Relaxed structures from a DFT study of atomic C adsorbed on Mo(111)

They can include metastable forms and reference structures, such as a clean host or a free molecule. Learned potentials proposed many of the starting structures, and made any amorphous part.

A slab (CMo84), relaxed in rev-vdW-DF2 with the first 42 atoms held:
85
Lattice="11.7814 0 0 -5.8907 10.203 0 0 0 22.5" pbc="T T F"
Mo 9.257 0.486 6
Mo 1.683 1.943 6
Mo 5.891 3.401 6
Mo -1.683 4.859 6
Mo 2.525 6.316 6
Mo 6.732 7.774 6
Mo -0.841 9.231 6
Mo 6.732 0.972 6.909
Mo -0.841 2.429 6.909
Mo 3.366 3.887 6.909
Mo 7.574 5.344 6.909
Mo 0 6.802 6.909
Mo 4.208 8.26 6.909
Mo -3.366 9.717 6.909
Mo 0 0 7.818
Mo 4.208 1.458 7.818
Mo 8.415 2.915 7.818
Mo 0.842 4.373 7.818
Mo 5.049 5.83 7.818
Mo -2.525 7.288 7.818
Mo 1.683 8.745 7.818
Mo 9.257 0.486 8.727
Mo 1.683 1.943 8.727
Mo 5.891 3.401 8.727
Mo -1.683 4.859 8.727
Mo 2.525 6.316 8.727
Mo 6.732 7.774 8.727
Mo -0.841 9.231 8.727
Mo 6.732 0.972 9.636
Mo -0.841 2.429 9.636
Mo 3.366 3.887 9.636
Mo 7.574 5.344 9.636
Mo 0 6.802 9.636
Mo 4.208 8.26 9.636
Mo -3.366 9.717 9.636
Mo 0 0 10.545
Mo 4.208 1.458 10.545
Mo 8.415 2.915 10.545
Mo 0.842 4.373 10.545
Mo 5.049 5.83 10.545
Mo -2.525 7.288 10.545
Mo 1.683 8.745 10.545
Mo 9.254 0.482 11.464
Mo 1.699 1.941 11.467
Mo 5.885 3.399 11.467
Mo -1.673 4.86 11.454
Mo 2.522 6.324 11.472
Mo 6.72 7.776 11.462
Mo -0.839 9.235 11.46
Mo 6.737 0.974 12.368
Mo -0.832 2.422 12.394
Mo 3.363 3.88 12.412
Mo 7.563 5.341 12.388
Mo 0.003 6.799 12.395
Mo 4.195 8.252 12.411
Mo -3.373 9.708 12.393
Mo 0.004 -0.001 13.289
Mo 4.228 1.433 13.319
Mo 8.44 2.945 13.267
Mo 0.85 4.373 13.291
Mo 5.027 5.834 13.298
Mo -2.548 7.266 13.27
Mo 1.654 8.764 13.321
Mo 9.29 0.452 14.267
Mo 1.705 1.939 14.292
Mo 5.842 3.423 14.28
Mo -1.677 4.857 14.255
Mo 2.516 6.326 14.309
Mo 6.696 7.766 14.278
Mo -0.884 9.19 14.285
Mo 6.88 1.144 14.981
Mo -0.828 2.421 15.007
Mo 3.352 3.871 15.049
Mo 7.559 5.347 15.007
Mo -0.018 6.756 15.021
Mo -3.414 9.687 15.022
Mo 4.182 8.252 15.053
Mo -2.567 7.244 15.731
Mo 0.006 0.015 15.753
Mo 4.279 1.283 15.835
Mo 8.479 2.99 15.759
Mo 0.85 4.366 15.753
Mo 5.032 5.841 15.752
Mo 1.499 8.804 15.829
C -0.177 10.012 16.108
